Relaxed structures from a DFT study of interstitial H near the interface of Si3N4 on Si(001)

They can include metastable forms and reference structures, such as a clean host or a free molecule. Learned potentials proposed many of the starting structures, and made any amorphous part.

A periodic cell (H19N72Si163, charge -1), relaxed in r2SCAN:
254
Lattice="11.5491 0 0 0 11.5491 0 0.5542 0.4135 28.1478" pbc="T T T"
N 6.869 3.53 0.026
Si 6.57 8.947 0.04
N 11.409 5.026 0.088
N 6.565 10.635 0.119
H 0.12 5.987 0.276
N 4.045 3.931 0.464
N 4.165 0.221 0.57
Si 9.721 0.456 0.798
Si 9.93 4.556 0.977
Si 9.725 8.466 0.97
Si 2.487 3.458 1.144
Si 5.649 3.797 1.213
Si 2.556 11.517 1.235
Si 2.823 7.723 1.323
Si 5.654 11.412 1.41
Si 5.219 7.831 1.542
Si 9.973 2.368 2.217
Si 2.133 5.663 2.342
Si 9.776 6.388 2.374
Si 5.892 5.806 2.508
Si 9.638 10.203 2.482
Si 5.998 1.915 2.575
Si 2.171 9.634 2.572
Si 2.273 1.804 2.702
Si 5.722 9.675 2.926
Si 8.041 2.162 3.723
Si 0.191 6.054 3.701
Si 0.207 2.146 3.787
Si 7.88 6.049 3.772
Si 0.107 9.88 3.764
Si 3.972 5.771 3.888
Si 7.83 9.846 3.951
Si 4.151 1.929 4.054
Si 3.846 9.732 4.218
Si 0.188 4.106 5.111
Si 7.933 4.077 5.117
Si 0.173 7.924 5.142
Si 0.173 0.22 5.19
Si 7.897 0.269 5.221
Si 7.858 7.885 5.242
Si 4.051 3.925 5.302
Si 3.955 7.699 5.32
Si 4.009 0.12 5.492
Si 9.832 4.057 6.517
Si 9.815 0.176 6.59
Si 2.067 4.029 6.566
Si 6.024 4.03 6.562
Si 2.026 7.844 6.617
Si 5.936 7.836 6.602
Si 9.815 7.857 6.554
Si 2.018 0.199 6.689
Si 6.017 0.184 6.681
Si 9.816 2.142 7.909
Si 9.814 5.947 7.939
Si 9.809 9.771 7.945
Si 2.043 2.15 7.989
Si 5.982 2.142 7.979
Si 2.059 5.929 7.964
Si 5.972 5.929 7.963
Si 2.072 9.766 7.979
Si 5.977 9.757 7.974
Si 7.917 2.144 9.31
Si 11.685 2.146 9.346
Si 4.015 2.153 9.297
Si 7.891 5.944 9.318
Si 11.713 5.929 9.339
Si 4.013 5.953 9.292
Si 7.891 9.735 9.337
Si 11.714 9.747 9.349
Si 4.026 9.771 9.309
Si 4.024 0.183 10.599
Si 7.897 0.179 10.599
Si 11.722 0.174 10.631
Si 4.016 4.064 10.686
Si 7.875 4.052 10.711
Si 11.713 4.053 10.741
Si 4.029 7.845 10.703
Si 7.863 7.821 10.741
Si 11.72 7.821 10.741
Si 5.959 0.216 11.926
Si 2.111 0.206 11.966
Si 9.802 11.669 11.97
Si 2.114 4.081 12.083
Si 5.927 4.111 12.059
Si 9.791 4.071 12.088
Si 2.115 7.828 12.1
Si 5.923 7.784 12.122
Si 9.788 7.774 12.105
Si 5.891 2.131 13.303
Si 9.812 2.059 13.268
Si 2.08 9.847 13.329
Si 5.978 9.85 13.266
Si 2.16 2.11 13.359
Si 9.798 9.749 13.353
Si 2.105 5.936 13.562
Si 5.756 5.896 13.616
Si 9.77 5.912 13.6
Si 7.858 2.021 14.53
Si 11.736 2.029 14.597
Si 4.056 10.015 14.573
Si 7.861 9.728 14.675
Si 11.711 9.772 14.715
Si 4.048 2.181 14.799
Si 7.753 5.841 14.881
Si 11.739 5.928 14.966
Si 3.684 5.932 15.381
Si 7.854 11.713 15.917
Si 4.134 8.238 15.992
Si 11.65 11.722 16.017
Si 4.018 0.27 16.125
Si 7.876 3.754 16.07
Si 11.739 3.803 16.096
Si 7.771 7.848 16.139
Si 11.855 7.968 16.244
H 2.437 5.998 16.314
Si 4.038 3.762 16.599
H 9.604 9.783 17.149
Si 9.688 0.679 17.277
Si 9.812 3.157 17.268
Si 9.747 8.291 17.294
Si 2.379 8.7 17.411
Si 6.04 11.69 17.391
Si 1.995 11.786 17.407
Si 5.924 8.532 17.472
Si 6.191 3.196 17.637
Si 1.841 3.301 17.733
N 6.096 10.13 18.197
N 2.111 10.258 18.285
N 6.312 1.531 18.464
N 1.623 1.632 18.49
N 2.798 7.474 18.588
H 6.386 6.646 18.777
N 5.687 7.385 18.765
N 9.823 3.994 18.87
N 6.669 4.325 18.943
N 1.36 4.52 18.947
H 11.602 7.187 18.908
H 6.844 10.1 18.901
N 4.04 5.113 19.444
Si 4.203 6.848 19.418
N 11.132 9.888 19.449
Si 9.928 11.152 19.394
Si 1.371 7.346 19.551
Si 9.826 8.706 19.603
Si 8.246 4.061 19.665
Si 11.351 4.245 19.752
Si 1.242 10.151 19.807
Si 0.78 1.362 20.049
N 8.748 10.07 20.116
N 10.666 0.863 20.234
Si 6.437 1.68 20.212
Si 5.391 4.301 20.181
Si 2.491 4.902 20.259
H 10.046 1.649 20.391
N 7.844 2.614 20.616
N 1.626 8.74 20.582
N 5.125 2.703 20.696
N 0.509 2.919 20.657
N 1.763 6.337 20.825
N 1.587 11.537 20.826
H 4.009 10.245 20.874
N 9.31 7.758 20.988
H 6.148 8.674 21.022
N 8.408 5.045 21.082
N 4.175 7.177 21.2
N 10.968 5.067 21.267
N 6.008 0.56 21.507
Si 2.594 7.727 21.538
H 6.532 5.793 21.602
Si 8.361 9.213 21.593
N 5.8 5.097 21.667
Si 9.61 6.147 21.676
N 6.634 9.214 21.738
N 3.105 4.375 21.813
N 3.999 10.395 21.885
Si 11.261 3.487 22.04
Si 8.312 3.587 21.99
Si 4.9 1.795 22.149
Si 4.303 5.703 22.21
Si 2.663 11.473 22.229
Si 5.714 10.57 22.287
N 3.186 1.574 22.363
N 9.797 2.779 22.384
H 11.61 8.738 22.457
Si 2.518 3.107 22.829
H 11.039 11.565 22.797
N 11.323 7.971 23.055
N 2.429 8.074 23.127
N 0.834 3.04 23.215
N 8.976 9.537 23.229
N 9.301 6.413 23.415
N 8.001 3.805 23.706
N 5.454 2.031 23.813
Si 9.83 8.082 23.825
N 2.114 10.836 23.812
N 10.905 11.52 23.808
N 8.235 0.94 23.855
Si 9.116 2.412 23.901
N 4.232 5.941 23.918
Si 1.118 7.429 23.938
N 6.065 10.819 24
N 1.369 5.786 24.093
H 4.45 7.921 24.238
Si 9.241 11.076 24.173
Si 2.683 9.245 24.323
Si 6.599 0.878 24.438
N 3.092 3.524 24.373
H 0.605 5.269 24.518
Si 8.403 5.322 24.473
Si 2.838 5.198 24.742
N 4.316 8.817 24.698
Si 11.995 2.74 24.835
Si 0.811 11.535 24.772
N 7.054 6.295 24.886
Si 5.507 5.633 25.018
N 10.288 2.505 25.072
Si 4.478 2.791 25.064
N 1.419 8.429 25.335
Si 5.572 9.767 25.284
N 1.303 1.482 25.531
N 10.109 8.391 25.553
N 5.25 4.132 25.791
N 11.956 4.079 25.901
N 8.822 10.833 25.852
N 9.125 4.881 26.009
N 11.897 10.712 26.146
N 6.588 1.004 26.184
Si 10.316 3.718 26.248
N 3.936 1.726 26.31
N 6.995 8.835 26.279
Si 11.674 9.033 26.263
Si 6.78 7.071 26.442
Si 8.831 9.22 26.351
N 2.825 5.333 26.485
N 4.763 10.575 26.52
N 5.205 6.513 26.571
Si 2.317 1.713 26.936
Si 5.048 0.63 26.997
H 4.052 10.033 26.993
Si 8.013 11.934 27.027
Si 4.452 5.057 27.07
Si 1.426 4.572 27.156
H 10.271 3.253 27.631
Si 8.595 5.08 27.678
N 7.804 6.58 27.687
Si 12.007 11.074 27.824
N 9.045 1.325 27.896
N 2.067 3.177 27.935
H 2.995 8.319 28.04
N 11.613 9.245 28.029
N 2.048 11.879 27.991
H 7.761 2.975 28.118
H 8.397 7.309 28.073
N 8.853 8.998 28.062

A periodic cell (H19N72Si163, charge -1), relaxed in r2SCAN:
254
Lattice="11.5491 0 0 0 11.5491 0 0.5542 0.4135 28.1478" pbc="T T T"
N 6.854 3.524 0.034
Si 6.56 8.945 0.022
N 11.402 5.022 0.09
N 6.559 10.633 0.115
H 0.097 5.991 0.257
N 4.032 3.939 0.459
N 4.158 0.224 0.562
Si 9.714 0.456 0.785
Si 9.922 4.551 0.974
Si 9.72 8.466 0.954
Si 2.475 3.459 1.134
Si 5.632 3.798 1.212
Si 2.55 11.519 1.225
Si 2.816 7.725 1.32
Si 5.647 11.412 1.399
Si 5.212 7.835 1.534
Si 9.968 2.365 2.212
Si 2.126 5.665 2.338
Si 9.771 6.389 2.366
Si 5.883 5.811 2.502
Si 9.635 10.203 2.471
Si 5.989 1.915 2.572
Si 2.167 9.639 2.568
Si 2.268 1.805 2.696
Si 5.719 9.678 2.919
Si 8.036 2.163 3.718
Si 0.185 6.059 3.694
Si 0.203 2.149 3.783
Si 7.875 6.053 3.763
Si 0.102 9.886 3.759
Si 3.967 5.775 3.883
Si 7.828 9.851 3.943
Si 4.145 1.931 4.05
Si 3.845 9.738 4.213
Si 0.188 4.112 5.104
Si 7.934 4.082 5.109
Si 0.172 7.93 5.136
Si 0.17 0.226 5.19
Si 7.898 0.272 5.22
Si 7.857 7.89 5.234
Si 4.051 3.93 5.295
Si 3.954 7.705 5.313
Si 4.009 0.124 5.49
Si 9.834 4.064 6.511
Si 9.815 7.865 6.548
Si 9.815 0.184 6.597
Si 2.068 4.036 6.559
Si 6.026 4.037 6.554
Si 5.936 7.844 6.594
Si 2.027 7.853 6.609
Si 2.018 0.206 6.687
Si 6.018 0.191 6.681
Si 9.823 2.158 7.912
Si 9.822 5.956 7.931
Si 9.815 9.774 7.948
Si 2.048 2.159 7.984
Si 5.987 2.155 7.975
Si 2.062 5.938 7.955
Si 5.976 5.937 7.954
Si 2.075 9.772 7.974
Si 5.98 9.761 7.971
Si 4.02 2.165 9.293
Si 7.921 2.162 9.312
Si 11.697 2.159 9.349
Si 11.721 5.941 9.335
Si 4.018 5.965 9.282
Si 7.898 5.957 9.306
Si 7.894 9.746 9.336
Si 4.029 9.782 9.304
Si 11.725 9.752 9.351
Si 4.034 0.196 10.591
Si 7.906 0.194 10.595
Si 11.73 0.184 10.626
Si 4.011 4.082 10.681
Si 7.898 4.079 10.712
Si 11.73 4.072 10.742
Si 7.886 7.826 10.737
Si 11.739 7.825 10.747
Si 4.027 7.854 10.698
Si 5.969 0.231 11.918
Si 2.123 0.216 11.954
Si 5.932 4.101 12.038
Si 9.81 11.683 11.962
Si 2.125 4.096 12.101
Si 9.814 4.09 12.094
Si 2.133 7.842 12.122
Si 5.933 7.837 12.098
Si 9.808 7.794 12.109
Si 5.902 2.14 13.301
Si 9.824 2.073 13.26
Si 2.095 9.869 13.328
Si 6.004 9.878 13.275
Si 2.159 2.115 13.352
Si 9.812 9.772 13.35
Si 2.154 5.947 13.611
Si 5.905 5.924 13.563
Si 9.826 5.934 13.604
Si 7.871 2.034 14.52
Si 11.74 2.037 14.594
Si 4.074 10.024 14.567
Si 7.887 9.736 14.685
Si 11.727 9.787 14.702
Si 4.049 2.207 14.78
Si 7.834 5.865 14.93
Si 11.783 5.962 15.011
Si 4.051 5.941 15.116
Si 7.87 11.732 15.907
Si 4.18 8.23 15.976
Si 11.648 11.731 16.011
Si 4.036 0.292 16.108
Si 7.89 3.752 16.073
Si 11.733 3.808 16.095
Si 7.843 7.875 16.177
Si 0.324 8.027 16.271
Si 4.015 3.814 16.568
H 9.611 9.79 17.165
Si 9.691 0.671 17.288
Si 9.815 3.152 17.282
Si 9.792 8.314 17.386
Si 2.432 8.701 17.397
Si 6.052 11.709 17.374
Si 2.012 11.799 17.376
Si 5.965 8.532 17.471
Si 6.191 3.228 17.637
Si 1.826 3.297 17.723
N 6.124 10.147 18.167
N 2.182 10.281 18.235
H 0.469 6.838 18.314
N 6.288 1.558 18.443
N 1.639 1.64 18.461
N 2.834 7.481 18.549
N 5.698 7.402 18.762
N 9.822 3.996 18.872
N 6.674 4.334 18.943
N 1.368 4.479 18.938
H 6.466 6.757 18.918
H 6.859 10.116 18.886
N 4.046 5.119 19.419
Si 4.202 6.862 19.393
N 11.196 9.929 19.373
Si 9.945 11.109 19.398
Si 1.271 7.337 19.457
Si 8.245 4.054 19.673
Si 10.028 8.588 19.728
Si 11.351 4.252 19.759
Si 1.291 10.175 19.753
Si 0.778 1.369 20.029
H 11.204 7.579 19.988
N 10.672 0.87 20.183
Si 6.422 1.69 20.204
Si 5.387 4.32 20.178
Si 2.489 4.918 20.228
N 8.851 10.028 20.175
H 10.042 1.644 20.354
N 1.684 8.758 20.483
N 7.842 2.595 20.603
N 5.119 2.721 20.689
N 0.501 2.918 20.654
N 1.727 6.344 20.748
N 1.609 11.558 20.789
H 3.973 10.185 20.893
H 6.101 8.667 21.042
N 8.393 5.011 21.102
N 9.173 7.717 21.052
N 4.15 7.176 21.178
N 10.945 5.059 21.274
N 5.992 0.577 21.499
Si 2.556 7.72 21.467
H 6.527 5.799 21.618
Si 8.33 9.187 21.588
N 5.784 5.113 21.667
Si 9.572 6.135 21.702
N 6.601 9.243 21.718
N 3.087 4.401 21.797
N 3.985 10.411 21.889
Si 11.244 3.477 22.035
Si 8.307 3.552 21.994
Si 4.891 1.812 22.142
Si 4.283 5.723 22.198
Si 2.654 11.495 22.207
Si 5.693 10.587 22.274
N 3.179 1.595 22.354
N 9.791 2.746 22.387
H 11.568 8.764 22.468
Si 2.505 3.126 22.812
H 11.013 11.558 22.789
N 11.288 7.966 23.027
N 2.394 8.084 23.065
N 0.823 3.045 23.209
N 8.934 9.514 23.251
N 9.308 6.375 23.452
N 7.996 3.779 23.712
N 5.444 2.04 23.808
Si 9.802 8.065 23.821
N 2.094 10.851 23.785
N 10.883 11.507 23.799
N 8.222 0.927 23.857
Si 9.114 2.391 23.906
N 4.216 5.956 23.911
Si 1.098 7.433 23.895
N 6.04 10.83 23.993
N 1.355 5.793 24.077
H 4.427 7.921 24.222
Si 9.219 11.054 24.166
Si 2.663 9.251 24.264
Si 6.586 0.882 24.433
N 3.08 3.537 24.361
H 0.585 5.278 24.491
Si 8.392 5.295 24.485
Si 2.821 5.21 24.732
N 4.291 8.823 24.67
Si 11.99 2.744 24.828
Si 0.795 11.537 24.755
N 7.045 6.28 24.887
Si 5.49 5.638 25.009
N 10.285 2.493 25.077
Si 4.462 2.798 25.053
N 1.404 8.438 25.29
Si 5.546 9.77 25.264
N 1.294 1.482 25.523
N 10.104 8.385 25.551
N 5.233 4.137 25.787
N 11.945 4.083 25.893
N 8.815 10.83 25.856
N 9.106 4.852 26.024
N 11.893 10.711 26.133
N 6.579 1.005 26.181
Si 11.668 9.03 26.238
N 3.925 1.728 26.301
Si 10.311 3.704 26.254
N 6.986 8.83 26.276
Si 8.826 9.215 26.344
Si 6.771 7.065 26.436
N 2.809 5.341 26.478
N 4.754 10.572 26.517
N 5.191 6.52 26.566
Si 2.306 1.713 26.924
Si 5.038 0.631 26.985
H 4.022 10.04 26.968
Si 8.005 11.932 27.02
Si 1.415 4.574 27.147
Si 4.438 5.064 27.061
H 10.295 3.252 27.644
Si 8.579 5.072 27.682
N 7.79 6.574 27.687
Si 12 11.07 27.808
N 9.03 1.328 27.895
N 2.057 3.179 27.927
H 2.988 8.326 28.038
N 11.609 9.243 28.014
N 2.039 11.881 27.985
H 7.745 2.969 28.123
H 8.385 7.305 28.069
N 8.843 8.993 28.057

A periodic cell (H19N72Si163, net moment 1 μB), relaxed in r2SCAN:
254
Lattice="11.5491 0 0 0 11.5491 0 0.5542 0.4135 28.1478" pbc="T T T"
N 6.855 3.523 0.024
N 11.395 5.021 0.086
Si 6.565 8.942 0.055
N 6.555 10.631 0.12
H 0.116 5.976 0.289
N 4.036 3.927 0.466
N 4.157 0.21 0.57
Si 9.713 0.45 0.802
Si 9.921 4.548 0.983
Si 9.72 8.458 0.976
Si 2.477 3.455 1.15
Si 5.64 3.791 1.218
Si 2.547 11.51 1.239
Si 2.813 7.719 1.323
Si 5.645 11.407 1.415
Si 5.207 7.822 1.545
Si 9.966 2.361 2.221
Si 2.123 5.659 2.343
Si 9.767 6.382 2.376
Si 5.884 5.799 2.51
Si 9.631 10.198 2.483
Si 5.99 1.91 2.578
Si 2.161 9.628 2.574
Si 2.263 1.797 2.704
Si 5.716 9.667 2.928
Si 8.033 2.155 3.724
Si 0.182 6.048 3.701
Si 0.199 2.139 3.79
Si 7.871 6.043 3.773
Si 0.098 9.876 3.767
Si 3.963 5.765 3.887
Si 7.823 9.84 3.951
Si 4.141 1.924 4.053
Si 3.838 9.725 4.217
Si 0.18 4.101 5.11
Si 7.926 4.071 5.118
Si 0.164 7.918 5.143
Si 0.162 0.214 5.195
Si 7.889 0.263 5.224
Si 7.849 7.879 5.242
Si 4.042 3.92 5.301
Si 3.944 7.692 5.32
Si 4 0.113 5.489
Si 9.826 4.051 6.516
Si 9.805 0.171 6.598
Si 2.059 4.023 6.564
Si 6.015 4.025 6.559
Si 2.016 7.838 6.616
Si 5.926 7.831 6.599
Si 9.806 7.851 6.553
Si 2.01 0.192 6.687
Si 6.006 0.179 6.681
Si 9.809 2.141 7.91
Si 9.808 5.941 7.933
Si 9.798 9.762 7.945
Si 2.037 2.144 7.983
Si 5.971 2.139 7.975
Si 2.05 5.923 7.961
Si 5.963 5.924 7.957
Si 5.964 9.75 7.97
Si 2.061 9.76 7.974
Si 4.005 2.146 9.294
Si 7.906 2.142 9.307
Si 11.683 2.143 9.345
Si 4.005 5.947 9.287
Si 7.883 5.941 9.309
Si 11.705 5.926 9.336
Si 7.876 9.732 9.334
Si 11.706 9.741 9.347
Si 4.013 9.766 9.305
Si 4.012 0.177 10.596
Si 7.884 0.177 10.596
Si 11.709 0.169 10.625
Si 3.996 4.06 10.681
Si 7.875 4.055 10.707
Si 11.709 4.053 10.739
Si 4.008 7.837 10.698
Si 7.864 7.813 10.736
Si 11.718 7.815 10.74
Si 5.946 0.215 11.918
Si 2.097 0.198 11.956
Si 5.915 4.076 12.036
Si 9.788 11.669 11.961
Si 2.104 4.074 12.091
Si 9.788 4.064 12.083
Si 2.108 7.827 12.112
Si 5.913 7.819 12.095
Si 9.788 7.779 12.098
Si 2.138 2.099 13.35
Si 5.881 2.12 13.308
Si 9.796 2.055 13.264
Si 2.071 9.847 13.328
Si 9.786 9.754 13.343
Si 5.977 9.859 13.269
Si 2.127 5.931 13.592
Si 5.877 5.903 13.551
Si 9.789 5.913 13.579
Si 7.848 2.009 14.534
Si 11.718 2.022 14.589
Si 4.046 10.026 14.565
Si 7.858 9.735 14.674
Si 11.703 9.786 14.706
Si 4.021 2.19 14.782
Si 7.803 5.837 14.918
Si 11.746 5.911 14.978
Si 4.016 5.922 15.107
Si 7.848 11.707 15.931
Si 4.118 8.219 15.965
Si 11.634 11.726 16.018
Si 4.012 0.283 16.121
Si 7.864 3.736 16.078
Si 11.714 3.785 16.099
Si 7.754 7.863 16.139
Si 11.793 7.969 16.222
Si 3.998 3.794 16.565
H 9.601 9.789 17.178
Si 9.681 0.669 17.295
Si 9.795 3.139 17.28
Si 9.713 8.296 17.316
Si 2.283 8.768 17.291
Si 1.992 0.258 17.376
Si 6.023 11.695 17.388
Si 5.9 8.534 17.463
Si 6.171 3.207 17.636
Si 1.812 3.304 17.721
H 2.707 6.548 17.8
N 6.05 10.128 18.198
N 2.106 10.255 18.247
N 6.283 1.54 18.458
N 1.633 1.64 18.487
N 2.737 7.326 18.474
H 6.398 6.66 18.783
N 5.675 7.377 18.76
N 9.81 3.987 18.874
N 6.652 4.327 18.947
N 1.347 4.541 18.94
H 11.544 7.15 18.914
H 6.793 10.092 18.906
Si 9.941 11.141 19.41
N 4.023 5.095 19.451
Si 4.259 6.801 19.488
N 11.143 9.86 19.473
Si 1.307 7.296 19.562
Si 9.812 8.699 19.622
Si 8.231 4.055 19.669
Si 11.331 4.239 19.753
Si 1.257 10.146 19.779
Si 0.795 1.359 20.05
N 8.756 10.069 20.134
N 10.687 0.854 20.241
Si 6.424 1.669 20.213
Si 5.385 4.276 20.191
Si 2.468 4.874 20.286
H 10.061 1.636 20.405
N 1.751 8.709 20.445
N 7.83 2.607 20.613
N 5.109 2.687 20.699
N 0.523 2.924 20.652
N 1.755 6.326 20.836
N 1.606 11.517 20.807
H 4.027 10.292 20.859
N 9.293 7.745 20.991
H 6.158 8.688 21.003
N 8.397 5.035 21.088
N 4.173 7.166 21.208
N 10.959 5.06 21.265
N 6.001 0.548 21.505
Si 2.595 7.724 21.532
H 6.542 5.758 21.623
Si 8.359 9.207 21.611
N 5.785 5.088 21.665
Si 9.597 6.137 21.685
N 6.633 9.208 21.739
N 3.101 4.36 21.822
N 3.999 10.385 21.876
Si 11.259 3.478 22.042
Si 8.31 3.571 21.992
Si 4.896 1.78 22.159
Si 4.296 5.673 22.235
Si 2.665 11.461 22.235
Si 5.712 10.56 22.297
N 3.179 1.564 22.362
N 9.796 2.763 22.376
H 11.588 8.831 22.582
Si 2.513 3.089 22.846
H 11.026 11.577 22.799
N 11.31 7.972 23.046
N 2.404 8.094 23.104
N 0.829 3.029 23.215
N 8.972 9.524 23.239
N 9.304 6.4 23.421
N 8.001 3.793 23.703
N 5.449 2.022 23.815
Si 9.822 8.067 23.842
N 2.107 10.832 23.808
N 10.9 11.509 23.809
N 8.23 0.93 23.853
Si 9.115 2.399 23.902
N 4.222 5.939 23.924
Si 1.108 7.426 23.933
N 6.061 10.809 24.003
N 1.366 5.782 24.081
H 4.444 7.911 24.233
Si 9.236 11.068 24.183
Si 2.677 9.244 24.327
Si 6.597 0.869 24.445
N 3.09 3.519 24.379
H 0.603 5.271 24.519
Si 8.397 5.309 24.482
N 4.311 8.812 24.683
Si 11.99 2.735 24.841
Si 2.827 5.192 24.754
Si 0.806 11.532 24.777
N 7.049 6.287 24.882
Si 5.502 5.628 25.028
N 10.285 2.5 25.069
Si 4.474 2.782 25.074
N 1.413 8.425 25.326
Si 5.569 9.754 25.289
N 1.302 1.477 25.529
N 10.103 8.385 25.56
N 5.242 4.128 25.794
N 11.952 4.08 25.895
N 8.815 10.825 25.856
N 9.116 4.867 26.012
N 11.895 10.703 26.146
N 6.582 0.997 26.186
N 3.93 1.716 26.312
Si 10.312 3.711 26.252
N 6.988 8.829 26.275
Si 11.67 9.026 26.269
Si 6.776 7.067 26.445
Si 8.823 9.214 26.36
N 2.815 5.334 26.488
N 4.748 10.566 26.514
N 5.199 6.509 26.569
Si 2.312 1.707 26.942
Si 5.041 0.618 27.002
H 4.056 10.017 27.007
Si 8.007 11.929 27.034
Si 4.444 5.054 27.077
Si 1.416 4.567 27.161
H 10.277 3.239 27.633
Si 8.586 5.07 27.685
N 7.802 6.574 27.683
Si 12 11.069 27.829
N 9.041 1.321 27.894
N 2.061 3.173 27.932
H 2.989 8.319 28.038
N 11.607 9.238 28.03
N 2.041 11.873 27.991
H 7.749 2.969 28.119
H 8.388 7.303 28.08
N 8.845 8.994 28.067
